Relaxed surfaces of Gd3AlO6 (P-1)

Miller indices refer to the conventional cell with roughly a = 3.7 Å, b = 5.4 Å, c = 6.8 Å, alpha = 91.6°, beta = 102.5°, gamma = 91.1°. A slab's termination, or an adsorbate's site, needn't be the most stable one. Unless it was free, the lattice is the bulk crystal's, which may come from another functional.

A (1-10) slab (8 Al, 24 Gd and 48 O atoms), relaxed in r2SCAN with the first 40 atoms held:
80
Lattice="8.9319 0 0 -0.6979 10.0946 0 0 0 26.1282" pbc="T T F"
O 7.587 4.509 10.667
O 2.772 9.556 10.667
O 3.893 3.079 10.809
O 8.01 8.127 10.809
O 8.531 2.184 11.185
O 3.717 7.231 11.185
Gd 6.051 2.851 11.353
Gd 1.236 7.898 11.353
Gd 2.52 1.407 11.576
Al 0.112 3.931 11.576
Gd 6.637 6.454 11.576
Al 4.229 8.978 11.576
Gd 3.105 5.01 11.799
Gd 7.222 10.058 11.799
O 5.439 0.63 11.966
O 0.625 5.677 11.966
O 5.263 4.782 12.342
O 0.449 9.829 12.342
O 1.569 3.353 12.484
O 5.686 8.4 12.484
O 6.788 2.688 13.644
O 1.973 7.736 13.644
O 3.094 1.259 13.786
O 7.211 6.306 13.786
O 7.733 0.364 14.162
O 2.918 5.411 14.162
Gd 5.253 1.031 14.33
Gd 0.438 6.078 14.33
Al 8.245 2.11 14.553
Gd 5.838 4.634 14.553
Al 3.43 7.158 14.553
Gd 1.023 9.681 14.553
Gd 2.306 3.19 14.776
Gd 6.423 8.237 14.776
O -0.174 3.857 14.943
O 3.943 8.905 14.943
O 4.465 2.962 15.319
O -0.35 8.009 15.319
O 0.771 1.532 15.461
O 4.888 6.58 15.461
O 4.215 1.251 7.844
O 4.671 4.925 7.849
O 8.332 6.299 7.844
O -0.144 9.973 7.849
O 0.277 3.941 8.34
O 4.394 8.988 8.34
Gd 6.84 4.742 8.433
Gd 2.025 9.79 8.433
Al 5.676 0.616 8.648
Gd 3.483 3.219 8.632
Al 0.861 5.663 8.648
Gd 7.6 8.267 8.632
Gd 8.754 1.796 8.866
Gd 3.939 6.844 8.866
O 6.273 2.424 8.972
O 1.458 7.471 8.972
O 1.952 1.594 9.412
O 6.069 6.642 9.412
O 7.173 0.075 9.517
O 2.358 5.123 9.517
O 5.999 0.918 16.611
O 1.184 5.966 16.611
O 6.405 4.447 16.717
O 1.59 9.494 16.717
O 2.085 3.617 17.156
O 6.202 8.665 17.156
Gd 8.535 4.245 17.262
Gd 3.72 9.292 17.262
Al 7.496 0.378 17.48
Gd 4.874 2.822 17.496
Al 2.681 5.425 17.48
Gd 0.059 7.869 17.496
Gd 1.517 1.298 17.695
Gd 5.634 6.346 17.695
O 8.081 2.1 17.788
O 3.266 7.148 17.788
O 3.686 1.116 18.28
O 4.143 4.79 18.284
O 7.803 6.163 18.28
O -0.672 9.837 18.284

A (110) slab (8 Al, 24 Gd and 48 O atoms), relaxed in r2SCAN with the first 36 atoms held:
80
Lattice="9.0761 0 0 -0.5379 10.1097 0 0 0 27.4841" pbc="T T F"
O 1.382 3.789 11.624
O 5.651 8.844 11.624
Gd 8.236 4.355 11.894
Gd 3.429 9.41 11.894
O 4.802 4.888 12.072
O -0.005 9.943 12.072
Gd 7.388 0.57 12.279
Al 4.985 3.098 12.279
Gd 2.581 5.625 12.279
Al 0.178 8.152 12.279
O 5.168 1.307 12.487
O 0.361 6.362 12.487
Gd 1.734 1.84 12.665
Gd 6.003 6.895 12.665
O 8.588 2.406 12.935
O 3.781 7.46 12.935
O 3.616 3.052 13.541
O 7.885 8.107 13.541
O 7.214 5.018 13.943
O 2.407 10.073 13.943
O 7.049 0.61 14.549
O 2.242 5.664 14.549
Gd 4.828 1.175 14.82
Gd 0.021 6.23 14.82
O 1.393 1.708 14.997
O 5.662 6.763 14.997
Gd 8.249 2.445 15.205
Al 5.845 4.972 15.205
Gd 3.442 7.5 15.205
Al 1.038 10.027 15.205
O 6.029 3.182 15.412
O 1.222 8.237 15.412
Gd 2.594 3.715 15.59
Gd 6.863 8.77 15.59
O 0.373 4.281 15.86
O 4.642 9.335 15.86
O 6.709 4.84 8.265
O 1.902 9.895 8.265
O 0.348 2.048 8.714
O 4.617 7.103 8.714
O 3.984 2.638 8.91
O 8.253 7.692 8.91
Gd 7.401 2.721 9.001
Gd 2.594 7.776 9.001
Al 3.534 0.919 9.161
Al 7.802 5.974 9.161
Gd 1.806 3.503 9.497
Gd 6.075 8.558 9.497
Gd 4.951 5.037 9.599
Gd 0.144 10.092 9.599
O 8.822 4.604 9.661
O 4.015 9.659 9.661
O 7.539 0.505 9.849
O 2.732 5.56 9.849
O 2.475 1.221 10.602
O 6.744 6.275 10.602
O 6.421 3.167 11.032
O 1.614 8.222 11.032
O 4.409 4.903 16.452
O -0.397 9.957 16.452
O 4.087 1.795 16.882
O 8.356 6.849 16.882
O 8.098 2.51 17.635
O 3.291 7.565 17.635
O 2.008 3.466 17.823
O 6.277 8.52 17.823
Gd 5.879 3.033 17.885
Gd 1.072 8.088 17.885
Gd -0.052 4.567 17.987
Gd 4.217 9.622 17.987
Al 3.028 2.096 18.323
Al 7.297 7.151 18.323
Gd 8.236 0.294 18.483
Gd 3.429 5.349 18.483
O 2.577 0.378 18.574
O 6.846 5.432 18.574
O 6.213 0.967 18.77
O 1.406 6.022 18.77
O 4.121 3.23 19.219
O 8.39 8.284 19.219

A (-111) slab (16 Al, 48 Gd and 96 O atoms), relaxed in r2SCAN:
160
Lattice="13.8996 0 0 5.3445 13.2133 0 0 0 27.183" pbc="T T F"
O 10.833 12.078 7.656
O 11.845 5.596 7.919
O 13.961 12.222 8.152
O 7.05 11.652 8.346
Al 12.293 12.842 8.308
O 10.015 1.915 8.406
O 4.442 4.975 8.389
Gd 8.817 12.973 8.52
Gd 11.834 3.2 8.623
Gd 14.693 10.063 8.596
Al 10.339 5.871 8.731
Gd 6.257 6.296 8.664
O 8.673 6.395 8.668
O 12.782 9.137 8.828
O 6.569 1.351 8.852
O 17.176 11.663 9.106
Gd 10.877 10.246 9.232
O 1.934 1.127 9.302
O 14.626 5.225 9.331
Gd 2.801 6.24 9.282
O 4.652 7.643 9.254
Gd 13.117 6.866 9.413
O 15.214 8.03 9.415
Gd 5.41 12.872 9.356
Gd 8.308 2.864 9.5
O 10.13 4.277 9.457
Gd 10.293 0.073 9.555
O 12.357 1.247 9.605
O 9.156 8.896 9.631
Gd 4.729 3.304 9.827
O 6.647 4.444 9.832
Gd 7.383 10.107 9.922
O 11.978 12.174 9.945
O 9.067 11.57 10.099
O 10.857 6.847 10.173
Al 8.865 7.295 10.308
O 4.594 1.118 10.608
O 12.74 3.858 10.62
O 7.026 7.448 10.552
O 15.271 10.833 10.592
Al 17.241 10.759 10.622
Al 6.334 0.566 10.678
O 2.659 3.999 10.655
Al 14.626 4.083 10.658
O 5.203 10.805 10.707
O 8.231 0.921 10.8
O 3.053 6.782 11.398
O 0.426 0.243 11.46
Gd 2.393 1.471 11.511
Gd 4.97 8.082 11.459
O 11.29 10.162 11.463
O 8.656 3.579 11.631
Gd 10.648 4.759 11.625
Gd 13.286 11.466 11.674
Gd 12.669 1.739 11.949
O 13.434 6.783 11.87
Gd 15.289 8.232 11.922
O 10.846 0.175 12.024
Gd 7.033 5.134 12.04
O 9.008 6.456 11.955
O 17.163 9.61 11.967
O 14.655 3.017 12.096
O 5.231 3.606 12.174
O 7.799 10.253 12.212
Gd 9.708 11.583 12.264
O 11.612 13.053 12.378
Gd 11.673 8.257 12.517
Gd 3.428 5.017 12.728
O 13.577 9.527 12.665
Gd 9.038 1.685 12.778
Gd 6.09 11.711 12.795
O 10.943 2.929 12.878
O 5.277 6.383 12.875
O 8.016 13.001 12.976
O 11.52 5.979 13.369
O 5.854 9.291 13.449
O 3.283 2.646 13.546
Al 13.329 5.774 13.505
Al 16.091 12.352 13.527
O 14.23 12.502 13.494
Al 5.087 2.453 13.625
O 15.133 5.581 13.585
O 9.53 8.939 13.636
Al 7.67 9.088 13.604
O 17.906 12.149 13.681
O 6.896 2.248 13.762
O 15.745 8.439 14.154
O 13.139 1.844 14.256
O 7.473 5.298 14.252
Gd 17.671 9.73 14.336
Gd 14.988 3.21 14.402
Gd 9.378 6.542 14.352
O 10.184 11.913 14.465
Gd 12.088 13.183 14.614
O 12.149 8.388 14.752
Gd 14.052 9.857 14.866
O 15.962 11.187 14.919
O 13.185 4.621 14.957
O 3.761 5.21 15.034
Gd 11.383 3.093 15.09
O 7.57 8.052 15.107
O 9.408 1.771 15.176
Gd 5.747 6.488 15.181
O 6.597 11.83 15.164
Gd 8.471 13.208 15.209
O 4.982 1.444 15.261
Gd 7.768 3.468 15.505
O 9.76 4.648 15.5
Gd 10.474 9.975 15.456
Gd 16.023 6.756 15.62
Gd 13.446 0.145 15.672
O 1.463 1.445 15.732
O 4.09 7.984 15.671
O 12.471 11.278 15.668
O 10.185 7.305 16.331
O 4.658 10.635 16.423
Al 3.79 4.144 16.473
O 1.857 4.228 16.476
O 5.676 4.369 16.51
O 13.822 7.109 16.522
Al 12.082 7.661 16.453
O 8.49 10.607 16.538
Al 6.519 10.681 16.508
O 11.39 0.779 16.578
Al 9.551 0.931 16.822
O 7.559 1.379 16.958
O 14.693 9.87 17.032
O 11.782 9.266 17.186
Gd 16.377 11.333 17.209
O 11.769 3.783 17.299
Gd 13.687 4.922 17.304
O 6.059 6.98 17.526
O 14.604 12.544 17.5
Gd 10.108 5.363 17.63
Gd 8.123 8.153 17.575
O 3.202 0.197 17.716
Gd 5.299 1.361 17.718
O 8.286 3.949 17.674
Gd 1.715 1.986 17.849
O 3.79 3.002 17.8
O 16.482 7.1 17.829
Gd 4.451 8.568 17.775
O 13.764 0.584 17.876
Gd 12.883 11.194 17.898
O 6.585 9.777 18.024
O 11.847 6.875 18.279
O 10.979 12.303 18.302
Al 8.077 2.356 18.4
O 9.743 1.832 18.463
Gd 12.159 1.931 18.467
Gd 6.582 5.027 18.508
Gd 9.068 11.377 18.535
Gd 14.943 8.467 18.611
O 13.974 3.252 18.741
O 8.401 6.312 18.725
Al 11.468 8.599 18.822
O 16.711 9.788 18.785
O 9.799 9.218 18.979
O 6.571 2.631 19.212
O 12.927 9.363 19.475
